Relaxed structures from a DFT study of gaseous Co(NH2); name: amidocobalt

They can include metastable forms and fragments. An ion may have rearranged or come apart. Learned potentials proposed many of the starting structures.

The neutral form of Co(NH2) (1 Co, 2 H and 1 N atoms, triplet), relaxed in ωB97X-D3(BJ):
4
pbc="F F F"
Co 0.023 0.687 -1.439
N 0.218 -0.113 0.175
H -0.024 0.447 0.985
H -0.218 -1.022 0.279

The cation of Co(NH2) (1 Co, 2 H and 1 N atoms, charge +1, quartet), relaxed in ωB97X-D3(BJ):
4
pbc="F F F"
Co 0.088 0.658 -1.483
N -0.009 -0.061 0.139
H 0.06 0.454 1.012
H -0.139 -1.05 0.333

The anion of Co(NH2) (1 Co, 2 H and 1 N atoms, charge -1, quartet), relaxed in ωB97X-D3(BJ):
4
pbc="F F F"
Co 0.152 -1.241 -1.096
N -0.202 0.259 0.022
H -0.502 0.044 0.97
H 0.552 0.938 0.104
